Relaxed point defects in Sn5ZrZnO13 (C2/m)

Each is one defect in a periodic cell, named by the atoms that it adds and removes. Nearby atoms may have rearranged, and its site needn't be the most stable one. Unless it was free, the lattice is the bulk crystal's, which may come from another functional.

One O vacancy (O77Sn30Zn6Zr6, charge +2), loosely relaxed in r2SCAN:
119
Lattice="0 9.6417 0 -12.7446 4.8209 0.1608 3.8573 4.8209 12.2535" pbc="T T T"
Sn -0.014 3.209 0.007
Sn -0.013 6.431 0.009
O -8.95 6.43 0.416
O -8.891 9.642 0.383
O -8.95 12.853 0.416
O -1.835 9.642 0.94
O -1.753 3.206 1.07
O -1.751 6.434 1.073
Zn -8.447 4.821 1.272
O -12.069 6.414 1.294
Zn -8.445 8.035 1.281
O -12.034 9.639 1.298
Zn -8.444 11.249 1.281
O -12.069 12.867 1.295
Sn -2.996 4.821 1.533
Sn -3.016 8.015 1.606
Sn -3.018 11.268 1.607
O -6.685 4.82 2.074
O -6.681 8.032 2.078
O -6.681 11.25 2.078
O -4.137 3.237 2.209
O -4.138 6.405 2.206
O -4.119 9.641 2.239
O -9.878 8.035 2.877
O -9.878 11.246 2.877
O -9.88 14.462 2.876
Sn -5.961 6.42 3.133
Sn -5.959 9.64 3.131
Sn -5.961 12.862 3.134
Zr -11.244 6.426 3.207
Zr -11.248 9.641 3.217
Zr -11.244 12.855 3.208
O -2.086 4.82 3.445
O -2.063 8.036 3.451
O -2.063 11.246 3.451
O 0.344 3.209 3.654
O 0.344 6.429 3.654
O 0.344 9.641 3.662
O -7.703 6.428 4.245
O -7.702 12.854 4.246
O -5.314 4.82 4.331
O -5.304 8.018 4.298
O -7.696 9.641 4.253
O -5.303 11.262 4.298
Sn -1.496 3.218 4.589
Sn -1.496 6.421 4.589
Sn -1.485 9.641 4.611
Sn -8.861 8.033 4.825
Sn -8.861 11.248 4.825
Sn -8.863 14.462 4.823
O -10.153 6.426 5.068
O -10.148 9.641 5.075
O -10.153 12.856 5.068
O -3.267 9.641 5.585
O -3.233 6.418 5.688
O -3.232 12.864 5.688
O -0.827 4.82 5.755
O -0.842 8.021 5.773
O -0.843 11.26 5.773
Sn -4.462 8.044 6.12
Sn -4.46 11.237 6.12
Sn -4.451 4.82 6.16
O -8.077 8.021 6.708
O -5.648 9.641 6.696
O -8.08 11.261 6.71
O -8.024 14.462 6.676
O -5.567 6.422 6.825
O -5.567 12.859 6.824
O 1.232 6.427 7.349
O 1.239 9.641 7.381
O 1.231 12.855 7.351
Sn -0.027 4.82 7.61
Sn -0.035 8.033 7.631
Sn -0.035 11.249 7.631
Sn -7.335 9.641 7.807
Sn -7.36 12.866 7.821
Sn -7.361 16.058 7.821
O -3.627 8.134 7.989
O -3.626 11.146 7.989
O -1.191 9.641 8.243
O -3.523 14.461 8.163
O -1.193 6.385 8.321
O -1.193 12.897 8.323
O -9.178 9.639 8.744
O -9.206 12.914 8.773
O -9.207 16.012 8.774
O -6.777 8.026 8.969
O -6.779 11.256 8.969
O -6.748 14.462 8.965
Zr 2.459 6.451 9.125
Sn -3.08 6.572 9.08
Sn -3.081 12.708 9.08
Zr 2.455 12.831 9.13
Sn -2.972 9.64 9.282
Zr 2.316 9.641 9.26
O 1.071 4.822 9.511
O 0.994 7.995 9.545
O 0.993 11.286 9.546
O -4.77 9.641 10.225
O -4.718 12.868 10.236
O -4.718 16.055 10.237
O -2.276 8 10.298
O -2.275 11.281 10.3
Sn -5.925 8.037 10.872
Sn -5.925 11.245 10.872
Sn -5.928 14.461 10.868
O 3.128 6.431 11.083
Zn -0.492 8.024 11.121
O 3.132 9.641 11.142
Zn -0.493 11.262 11.124
O 3.128 12.85 11.085
O -7.181 9.641 11.321
O -7.168 12.854 11.326
Zn 0.28 14.469 11.27
O -7.168 16.069 11.327
O 0.007 9.642 11.968
O -0.085 6.447 12.071
O -0.073 12.84 12.064
Sn 3.838 4.82 12.235

One O vacancy (O77Sn30Zn6Zr6, charge +1, atomic moments summing to 0.7 μB), loosely relaxed in r2SCAN:
119
Lattice="0 9.6417 0 -12.7446 4.8209 0.1608 3.8573 4.8209 12.2535" pbc="T T T"
Sn -0.025 3.207 0.004
Sn -0.024 6.431 0.004
O -8.959 6.425 0.431
O -8.916 9.64 0.408
O -8.96 12.853 0.431
O -1.839 9.641 0.939
O -1.757 3.203 1.07
O -1.757 6.437 1.07
Zn -8.433 4.819 1.275
O -12.078 6.411 1.294
Zn -8.434 8.032 1.281
O -12.05 9.64 1.299
Zn -8.433 11.247 1.281
O -12.078 12.869 1.294
Sn -2.999 4.82 1.536
Sn -3.022 8.018 1.598
Sn -3.022 11.264 1.597
O -6.68 4.819 2.093
O -6.679 8.035 2.099
O -6.678 11.247 2.099
O -4.14 3.233 2.212
O -4.141 6.407 2.211
O -4.125 9.641 2.24
O -9.877 8.035 2.88
O -9.876 11.246 2.88
O -9.875 14.462 2.877
Zr -11.243 6.426 3.196
Sn -5.956 6.425 3.156
Zr -11.25 9.641 3.206
Sn -5.953 9.641 3.159
Zr -11.242 12.856 3.196
Sn -5.955 12.857 3.157
O -2.078 4.82 3.428
O -2.062 8.041 3.437
O -2.062 11.241 3.436
O 0.344 3.208 3.638
O 0.344 6.432 3.637
O 0.347 9.64 3.647
O -7.71 6.43 4.249
O -7.71 12.852 4.25
O -5.314 4.82 4.336
O -5.296 8.026 4.326
O -7.702 9.641 4.265
O -5.296 11.255 4.327
Sn -1.497 3.216 4.577
Sn -1.497 6.423 4.577
Sn -1.487 9.641 4.602
Sn -8.87 8.033 4.831
Sn -8.87 11.248 4.831
Sn -8.869 14.462 4.826
O -10.161 6.425 5.067
O -10.159 9.641 5.073
O -10.161 12.857 5.067
O -3.237 6.426 5.648
O -3.251 9.642 5.617
O -3.237 12.858 5.648
O -0.81 4.82 5.726
O -0.823 8.025 5.744
O -0.822 11.258 5.744
Sn -4.448 4.821 6.167
Sn -4.44 8.038 6.163
Sn -4.439 11.246 6.164
O -8.091 8.027 6.711
O -5.625 9.642 6.733
O -8.092 11.256 6.712
O -8.041 14.462 6.678
O -5.598 6.432 6.789
O -5.598 12.852 6.789
O 1.265 6.427 7.334
O 1.265 12.856 7.335
O 1.251 9.641 7.371
Sn -0.013 4.821 7.59
Sn -0.029 8.031 7.613
Sn -0.029 11.252 7.613
Sn -7.334 9.642 7.813
Sn -7.358 12.866 7.821
Sn -7.358 16.06 7.821
O -3.603 8.059 8.038
O -3.602 11.225 8.04
O -3.568 14.463 8.068
O -1.186 9.641 8.209
O -1.164 6.398 8.26
O -1.163 12.884 8.261
O -9.175 9.641 8.753
O -9.204 12.913 8.775
O -9.204 16.013 8.776
O -6.79 8.028 8.972
O -6.792 11.255 8.973
O -6.761 14.463 8.966
Zr 2.452 6.45 9.121
Zr 2.45 12.833 9.122
Sn -3.021 6.474 9.179
Sn -3.019 12.81 9.182
Sn -2.973 9.642 9.262
Zr 2.316 9.642 9.254
O 1.07 4.821 9.509
O 0.999 7.998 9.541
O 0.999 11.284 9.541
O -4.776 9.641 10.225
O -4.76 12.861 10.247
O -4.758 16.062 10.247
O -2.259 8.024 10.306
O -2.258 11.257 10.308
Sn -5.924 8.035 10.875
Sn -5.924 11.246 10.875
Sn -5.932 14.461 10.875
O 3.119 6.429 11.084
Zn -0.49 8.03 11.114
O 3.122 9.641 11.141
Zn -0.49 11.253 11.117
O 3.12 12.851 11.085
Zn 0.211 14.462 11.24
O -7.184 9.64 11.326
O -7.183 12.853 11.337
O -7.182 16.069 11.337
O 0.025 9.641 11.97
O -0.084 6.447 12.065
O -0.083 12.836 12.065
Sn 3.829 4.819 12.229

One Zn vacancy (O78Sn30Zn5Zr6, charge -2), loosely relaxed in r2SCAN:
119
Lattice="0 9.6417 0 -12.7446 4.8209 0.1608 3.8573 4.8209 12.2535" pbc="T T T"
O -8.858 9.644 0.419
O -9.547 6.567 0.782
O -9.54 12.721 0.777
O -1.815 3.223 1.025
O -1.815 6.419 1.026
O -1.855 9.641 1.006
O -12.244 6.415 1.228
O -12.243 12.868 1.226
Zn -8.414 8.008 1.312
O -12.08 9.641 1.313
Zn -8.408 11.284 1.305
Sn -3.047 8.033 1.549
Sn -3.046 11.25 1.549
Sn -3.045 4.821 1.554
O -6.57 4.821 2.13
O -6.679 8.04 2.14
O -6.678 11.243 2.141
O -4.125 3.206 2.234
O -4.125 6.435 2.234
O -4.175 9.642 2.192
Zr -10.918 6.424 2.805
Zr -10.924 12.862 2.81
O -9.785 8.172 2.947
O -9.788 11.113 2.946
O -9.695 14.462 2.91
Sn -5.96 6.399 3.185
Sn -5.948 9.641 3.219
Sn -5.96 12.884 3.184
Zr -11.329 9.642 3.336
O -1.998 4.821 3.385
O -2.062 8.051 3.392
O 0.521 9.64 3.391
O -2.061 11.232 3.391
O 0.416 3.095 3.517
O 0.414 6.547 3.518
O -5.243 8.025 4.342
O -5.243 11.257 4.341
O -5.223 4.821 4.392
O -7.646 6.443 4.37
O -7.669 9.642 4.372
Sn -1.271 9.642 4.427
O -7.645 12.841 4.37
Sn -1.413 3.184 4.501
Sn -1.416 6.457 4.502
Sn -8.873 8.036 4.886
Sn -8.872 11.248 4.884
Sn -8.863 14.463 4.851
O -10.145 6.436 4.993
O -10.146 12.847 4.995
O -10.174 9.642 5.173
O -0.652 4.821 5.603
O -3.126 9.641 5.597
O -3.137 6.418 5.653
O -0.742 8.05 5.666
O -0.741 11.233 5.665
O -3.137 12.864 5.651
Sn -4.379 4.82 6.208
Sn -4.336 8.048 6.166
Sn -4.335 11.234 6.165
O -8.033 14.462 6.739
O -5.548 6.453 6.786
O -8.06 8.042 6.77
O -5.556 9.641 6.765
O -8.061 11.24 6.77
O -5.548 12.829 6.785
O 1.235 6.439 7.315
O 1.235 9.642 7.333
O 1.235 12.845 7.315
Sn -0.047 4.821 7.557
Sn -0.068 8.042 7.575
Sn -0.068 11.243 7.575
Sn -7.298 12.847 7.849
Sn -7.298 16.076 7.849
Sn -7.282 9.641 7.874
O -1.23 6.42 8.135
O -3.618 8.05 8.104
O -3.619 11.234 8.104
O -1.23 12.864 8.135
O -3.645 14.462 8.121
O -1.223 9.642 8.188
O -9.192 9.642 8.776
O -9.197 12.879 8.768
O -9.197 16.048 8.769
O -6.739 8.035 9.038
O -6.741 11.247 9.038
O -6.686 14.461 8.971
Zr 2.387 6.434 9.114
Zr 2.386 12.85 9.115
Zr 2.353 9.642 9.163
Sn -2.995 6.436 9.278
Sn -3.015 9.642 9.311
Sn -2.995 12.847 9.278
O 0.978 4.821 9.479
O 0.97 8.028 9.493
O 0.97 11.255 9.493
O -2.228 8.032 10.321
O -2.228 11.252 10.321
O -2.229 14.463 10.306
O -4.749 12.801 10.374
O -4.749 16.125 10.372
O -4.758 9.644 10.472
Sn -5.913 14.464 10.913
O 3.039 6.453 11.052
Sn -5.982 8.039 11.054
Zn -0.45 8.04 11.108
O 3.046 9.642 11.101
Sn -5.983 11.246 11.055
Zn -0.451 11.249 11.109
O 3.038 12.832 11.054
Zn -0.445 14.466 11.096
O -7.296 9.643 11.297
O -7.27 12.906 11.265
O -7.27 16.021 11.263
O -0.052 6.432 12.001
O -0.025 9.644 11.995
O -0.051 12.857 12
Sn 3.779 8.056 12.238
Sn 3.78 11.227 12.238
Sn 3.702 14.464 12.182

One Zr vacancy (O78Sn30Zn6Zr5, charge -4), loosely relaxed in r2SCAN:
119
Lattice="0 9.6417 0 -12.7446 4.8209 0.1608 3.8573 4.8209 12.2535" pbc="T T T"
Sn 0.005 9.642 0.025
Sn 0.019 3.249 0.062
Sn 0.019 6.392 0.062
O -8.855 6.423 0.348
O -8.796 9.641 0.338
O -8.854 12.858 0.349
O -1.79 3.203 1.052
O -1.79 6.44 1.052
O -1.765 9.642 1.057
O -12.046 9.642 1.216
Zn -8.531 4.82 1.344
O -12.02 6.418 1.262
Zn -8.498 8.039 1.338
Zn -8.498 11.241 1.339
O -12.02 12.866 1.261
Sn -3.013 4.821 1.563
Sn -3.024 8.032 1.558
Sn -3.024 11.251 1.557
O -6.721 4.822 2.13
O -6.658 8.024 2.079
O -4.186 9.642 2.131
O -6.658 11.26 2.079
O -4.188 3.218 2.162
O -4.187 6.424 2.163
O -9.674 7.841 2.896
O -9.673 11.444 2.896
O -9.84 14.464 2.898
Sn -5.981 6.431 3.187
Zr -11.231 6.571 3.219
Sn -5.965 9.642 3.154
Zr -11.229 12.712 3.219
Sn -5.982 12.853 3.187
O -2.173 4.82 3.453
O -2.19 8.055 3.455
O -2.189 11.229 3.455
O 0.363 9.641 3.62
O 0.251 3.055 3.662
O 0.251 6.587 3.661
O -7.669 9.642 4.248
O -5.262 4.821 4.329
O -5.263 8.039 4.325
O -5.263 11.245 4.325
O -7.663 6.43 4.361
O -7.662 12.855 4.361
Sn -1.446 9.642 4.541
Sn -1.48 3.216 4.55
Sn -1.481 6.425 4.55
Sn -8.951 8.077 4.805
Sn -8.951 11.208 4.805
Sn -8.902 14.463 4.806
O -10.169 6.41 5.14
O -10.17 12.874 5.14
O -10.02 9.642 5.417
O -3.229 6.43 5.632
O -3.225 9.642 5.63
O -3.229 12.854 5.632
O -0.87 4.821 5.753
O -0.886 8.053 5.774
O -0.887 11.231 5.775
Sn -4.403 4.821 6.172
Sn -4.407 8.041 6.17
Sn -4.407 11.243 6.17
O -8.025 8.013 6.685
O -8.025 11.27 6.685
O -8.086 14.463 6.714
O -5.579 6.424 6.779
O -5.594 9.642 6.774
O -5.579 12.86 6.78
O 1.26 9.642 7.344
O 1.272 6.439 7.365
O 1.272 12.845 7.365
Sn 0.004 4.822 7.557
Sn -0.022 8.037 7.587
Sn -0.022 11.248 7.587
Sn -7.388 9.642 7.769
Sn -7.354 12.854 7.793
Sn -7.354 16.071 7.794
O -3.564 8.036 8.044
O -3.564 11.248 8.044
O -3.562 14.463 8.043
O -1.158 6.42 8.208
O -1.156 9.642 8.236
O -1.158 12.864 8.208
O -9.219 9.642 8.79
O -9.211 12.838 8.772
O -9.211 16.089 8.772
O -6.793 8.046 8.957
O -6.793 11.238 8.957
O -6.797 14.463 8.964
Sn -2.957 6.427 9.228
Zr 2.379 6.431 9.229
Sn -2.958 9.642 9.233
Zr 2.404 9.642 9.181
Sn -2.957 12.857 9.228
Zr 2.379 12.853 9.229
O 0.995 4.821 9.538
O 0.995 8.04 9.531
O 0.995 11.244 9.531
O -4.764 9.641 10.172
O -4.768 12.857 10.164
O -4.768 16.067 10.164
O -2.232 8.032 10.307
O -2.232 11.253 10.308
O -2.238 14.463 10.309
Sn -5.904 8.034 10.841
Sn -5.905 11.248 10.84
Sn -5.909 14.462 10.865
O 3.141 6.441 11.127
Zn -0.46 8.04 11.115
O 3.086 9.642 11.072
Zn -0.46 11.247 11.115
O 3.141 12.844 11.127
Zn -0.475 14.464 11.116
O -7.162 9.641 11.317
O -7.159 12.846 11.297
O -7.159 16.078 11.296
O 0.011 6.429 11.981
O -0.014 9.644 12.003
O 0.011 12.858 11.981

One Zr vacancy (O78Sn30Zn6Zr5, charge -3, atomic moments summing to 0.9 μB), loosely relaxed in r2SCAN:
119
Lattice="0 9.6417 0 -12.7446 4.8209 0.1608 3.8573 4.8209 12.2535" pbc="T T T"
Sn 0.008 9.643 0.022
Sn 0.02 3.254 0.061
Sn 0.02 6.389 0.061
O -8.856 6.425 0.37
O -8.821 9.639 0.359
O -8.858 12.852 0.371
O -1.78 3.204 1.056
O -1.78 6.44 1.056
O -1.755 9.642 1.062
O -12.034 9.642 1.221
O -12.014 6.419 1.262
Zn -8.489 8.04 1.347
Zn -8.492 11.236 1.349
O -12.013 12.865 1.262
Zn -8.526 4.818 1.358
Sn -3.006 4.822 1.558
Sn -3.017 8.034 1.553
Sn -3.016 11.251 1.552
O -6.714 4.821 2.128
O -6.67 8.029 2.091
O -4.184 9.643 2.131
O -6.671 11.254 2.092
O -4.181 3.216 2.159
O -4.181 6.427 2.16
O -9.672 7.866 2.887
O -9.674 11.418 2.889
O -9.835 14.462 2.899
Sn -5.963 6.427 3.182
Zr -11.256 6.563 3.221
Sn -5.952 9.642 3.164
Zr -11.258 12.723 3.222
Sn -5.963 12.857 3.182
O -2.176 4.821 3.454
O -2.188 8.055 3.455
O -2.188 11.229 3.455
O 0.361 9.642 3.62
O 0.249 3.056 3.661
O 0.248 6.586 3.662
O -7.682 9.643 4.249
O -5.26 4.821 4.331
O -7.654 6.418 4.347
O -5.273 8.039 4.332
O -5.273 11.245 4.331
O -7.654 12.867 4.346
Sn -1.46 9.642 4.547
Sn -1.489 3.217 4.554
Sn -1.49 6.425 4.554
Sn -8.907 8.045 4.79
Sn -8.906 11.24 4.793
Sn -8.902 14.463 4.802
O -10.163 6.423 5.125
O -10.163 12.862 5.125
O -10.056 9.643 5.32
O -3.237 6.431 5.637
O -3.235 9.642 5.635
O -3.237 12.854 5.637
O -0.87 4.821 5.75
O -0.883 8.052 5.767
O -0.883 11.231 5.768
Sn -4.409 4.821 6.181
Sn -4.412 8.04 6.181
Sn -4.412 11.244 6.18
O -8.047 8.031 6.679
O -8.047 11.252 6.68
O -8.095 14.462 6.706
O -5.596 6.426 6.776
O -5.606 9.642 6.773
O -5.596 12.858 6.776
O 1.264 9.642 7.333
O 1.274 6.43 7.353
O 1.274 12.854 7.353
Sn -0.006 4.821 7.563
Sn -0.019 8.036 7.582
Sn -0.019 11.249 7.582
Sn -7.381 9.641 7.791
Sn -7.366 12.851 7.791
Sn -7.367 16.074 7.79
O -3.577 8.037 8.055
O -3.577 11.247 8.055
O -3.573 14.463 8.051
O -1.16 6.424 8.203
O -1.156 9.642 8.227
O -1.16 12.861 8.204
O -9.222 9.642 8.782
O -9.215 12.833 8.764
O -9.214 16.093 8.764
O -6.794 8.039 8.957
O -6.794 11.243 8.958
O -6.807 14.463 8.958
Sn -2.953 6.428 9.232
Zr 2.37 6.43 9.233
Sn -2.952 9.642 9.238
Zr 2.402 9.642 9.175
Sn -2.954 12.857 9.232
Zr 2.37 12.854 9.233
O 0.994 4.821 9.538
O 0.996 8.04 9.525
O 0.996 11.245 9.525
O -4.758 9.64 10.198
O -4.762 12.86 10.184
O -4.762 16.063 10.185
O -2.23 8.032 10.311
O -2.231 11.253 10.311
O -2.239 14.463 10.312
Sn -5.903 8.03 10.841
Sn -5.902 11.25 10.841
Sn -5.917 14.461 10.849
O 3.153 6.442 11.127
Zn -0.455 8.041 11.113
O 3.097 9.642 11.066
Zn -0.455 11.247 11.113
O 3.153 12.843 11.127
Zn -0.475 14.465 11.118
O -7.148 9.641 11.326
O -7.147 12.846 11.31
O -7.148 16.077 11.309
O 0.023 6.429 11.977
O -0.007 9.644 12.001
O 0.022 12.859 11.978

One Sn vacancy (O78Sn29Zn6Zr6, charge -4), loosely relaxed in r2SCAN:
119
Lattice="0 9.6417 0 -12.7446 4.8209 0.1608 3.8573 4.8209 12.2535" pbc="T T T"
O -8.952 6.41 0.484
O -8.948 12.879 0.481
O -1.762 3.203 1.034
O -1.762 6.439 1.034
O -1.757 9.642 1.068
Zn -8.417 8.054 1.163
Zn -8.42 11.238 1.173
O -12.205 9.641 1.285
O -9.388 9.644 1.326
Zn -8.493 4.824 1.369
O -12.114 6.397 1.36
O -12.114 12.885 1.362
Sn -2.975 4.821 1.539
Sn -2.986 8.037 1.542
Sn -2.986 11.247 1.542
O -6.672 4.822 2.107
O -6.654 8.034 2.063
O -6.655 11.251 2.064
O -4.126 3.213 2.193
O -4.126 6.43 2.193
O -4.127 9.642 2.204
Zr -10.85 9.642 2.814
O -9.892 14.462 2.947
O -9.812 7.825 2.98
O -9.811 11.46 2.979
Sn -5.938 6.429 3.165
Sn -5.952 9.643 3.152
Sn -5.937 12.856 3.166
Zr -11.308 6.452 3.263
Zr -11.31 12.831 3.267
O -2.091 4.821 3.416
O -2.039 8.033 3.413
O -2.039 11.251 3.414
O 0.408 3.303 3.559
O 0.407 6.337 3.559
O 0.338 9.642 3.727
O -5.252 4.822 4.318
O -7.682 6.419 4.274
O -5.269 8.038 4.312
O -7.674 9.642 4.272
O -5.269 11.247 4.312
O -7.682 12.865 4.274
Sn -1.413 3.234 4.527
Sn -1.414 6.407 4.527
Sn -1.502 9.642 4.592
Sn -8.897 14.463 4.846
Sn -8.865 8.013 4.865
Sn -8.865 11.27 4.865
O -10.123 9.642 4.963
O -10.168 6.418 5.16
O -10.168 12.865 5.16
O -3.201 6.437 5.578
O -3.244 9.642 5.599
O -3.201 12.847 5.578
O -0.808 4.821 5.718
O -0.768 8.016 5.694
O -0.771 11.267 5.695
Sn -4.381 4.821 6.179
Sn -4.421 8.024 6.178
Sn -4.421 11.26 6.178
O -5.601 6.424 6.7
O -8.056 8.025 6.717
O -5.616 9.642 6.708
O -8.056 11.258 6.717
O -5.602 12.86 6.7
O -8.122 14.463 6.694
O 1.245 9.642 7.347
O 1.23 6.413 7.354
O 1.23 12.87 7.354
Sn -0.087 4.821 7.617
Sn -0.052 8.033 7.607
Sn -0.053 11.251 7.607
Sn -7.337 9.642 7.833
Sn -7.309 12.887 7.871
Sn -7.309 16.039 7.871
O -3.588 8.044 8.026
O -3.588 11.241 8.027
O -3.566 14.462 8.036
O -1.231 9.642 8.085
O -1.225 6.437 8.16
O -1.226 12.847 8.161
O -9.222 9.642 8.774
O -9.233 12.811 8.761
O -9.233 16.115 8.76
O -6.726 8.046 8.93
O -6.725 11.238 8.93
O -6.779 14.463 8.922
Zr 2.44 9.642 9.141
Zr 2.356 6.423 9.207
Sn -3 9.643 9.247
Zr 2.356 12.861 9.206
Sn -3.013 6.43 9.286
Sn -3.013 12.854 9.288
O 0.95 4.821 9.525
O 0.98 8.047 9.519
O 0.981 11.236 9.519
O -2.142 8.071 10.241
O -2.14 11.213 10.24
O -4.764 9.642 10.257
O -2.171 14.464 10.272
O -4.607 12.749 10.403
O -4.612 16.176 10.393
Sn -5.902 7.958 10.89
Sn -5.902 11.326 10.891
O 3.01 6.372 11.133
Zn -0.431 8.046 11.104
O 3.04 9.641 11.082
Zn -0.43 11.244 11.104
O 3.009 12.911 11.133
Zn -0.458 14.466 11.121
O -7.165 9.642 11.33
O -7.3 12.686 11.299
O -7.301 16.239 11.298
O -0.027 6.433 12.015
O -0.018 9.644 12.024
O -0.027 12.856 12.016
Sn 3.843 8.023 12.207
Sn 3.843 11.259 12.207
Sn -8.872 9.641 12.409

One Sn vacancy (O78Sn29Zn6Zr6, charge -3, atomic moments summing to 0.9 μB), loosely relaxed in r2SCAN:
119
Lattice="0 9.6417 0 -12.7446 4.8209 0.1608 3.8573 4.8209 12.2535" pbc="T T T"
Sn -12.731 4.82 0.169
O -8.918 6.407 0.462
O -8.916 12.878 0.462
O -1.757 3.205 1.039
O -1.758 6.438 1.038
O -1.756 9.642 1.07
Zn -8.421 8.042 1.181
Zn -8.422 11.243 1.185
O -12.184 9.641 1.285
O -9.385 9.642 1.267
Zn -8.486 4.823 1.377
O -12.105 6.401 1.364
O -12.105 12.882 1.365
Sn -2.979 4.822 1.537
Sn -2.987 8.037 1.541
Sn -2.987 11.248 1.541
O -6.672 4.821 2.105
O -6.668 8.036 2.058
O -6.668 11.249 2.059
O -4.131 3.212 2.189
O -4.131 6.431 2.19
O -4.131 9.643 2.201
Zr -10.914 9.642 2.863
O -9.893 14.462 2.931
O -9.819 7.855 2.959
O -9.819 11.429 2.958
Sn -5.936 6.427 3.164
Sn -5.949 9.642 3.151
Sn -5.936 12.858 3.165
Zr -11.316 6.451 3.271
Zr -11.318 12.833 3.274
O -2.098 4.821 3.418
O -2.043 8.032 3.414
O -2.043 11.252 3.414
O 0.402 3.309 3.566
O 0.402 6.331 3.566
O 0.332 9.643 3.717
O -5.26 4.821 4.321
O -7.69 6.423 4.26
O -5.278 8.037 4.311
O -7.686 9.642 4.252
O -5.278 11.246 4.311
O -7.69 12.861 4.26
Sn -1.429 3.234 4.532
Sn -1.429 6.408 4.532
Sn -1.511 9.642 4.591
Sn -8.893 14.463 4.834
Sn -8.865 8.016 4.863
Sn -8.866 11.267 4.862
O -10.128 9.642 4.975
O -10.168 6.421 5.142
O -10.168 12.862 5.142
O -3.209 6.437 5.588
O -3.25 9.642 5.606
O -3.21 12.848 5.589
O -0.812 4.821 5.716
O -0.767 8.018 5.689
O -0.769 11.266 5.689
Sn -4.392 4.821 6.182
Sn -4.429 8.024 6.181
Sn -4.429 11.26 6.181
O -5.609 6.425 6.703
O -8.057 8.025 6.714
O -5.621 9.642 6.714
O -8.057 11.258 6.714
O -5.609 12.859 6.702
O -8.123 14.463 6.687
O 1.238 6.416 7.349
O 1.249 9.642 7.344
O 1.238 12.867 7.35
Sn -0.07 4.821 7.607
Sn -0.046 8.033 7.6
Sn -0.047 11.25 7.6
Sn -7.343 9.642 7.83
Sn -7.319 12.889 7.862
Sn -7.318 16.036 7.864
O -3.599 8.039 8.036
O -3.6 11.247 8.037
O -1.23 9.642 8.088
O -3.586 14.463 8.052
O -1.219 6.435 8.154
O -1.22 12.849 8.154
O -9.217 9.642 8.774
O -9.228 12.817 8.767
O -9.228 16.108 8.767
O -6.735 8.041 8.936
O -6.733 11.243 8.935
O -6.768 14.462 8.921
Zr 2.43 9.642 9.15
Zr 2.359 6.424 9.205
Sn -2.998 9.642 9.244
Zr 2.36 12.86 9.205
Sn -2.996 6.43 9.278
Sn -2.997 12.855 9.28
O 0.959 4.821 9.521
O 0.982 8.044 9.517
O 0.982 11.239 9.517
O -2.151 8.068 10.246
O -2.151 11.217 10.246
O -4.771 9.642 10.252
O -2.171 14.464 10.272
O -4.594 12.748 10.429
O -4.595 16.179 10.423
Sn -5.915 7.969 10.877
Sn -5.916 11.315 10.877
O 3.034 6.375 11.131
Zn -0.432 8.046 11.104
O 3.057 9.641 11.086
Zn -0.431 11.245 11.104
O 3.035 12.908 11.131
Zn -0.45 14.466 11.117
O -7.261 12.704 11.343
O -7.26 16.22 11.344
O -7.154 9.642 11.351
O -0.018 6.433 12.009
O -0.011 9.645 12.017
O -0.018 12.857 12.01
Sn -8.899 12.843 12.371
Sn -8.899 16.081 12.372
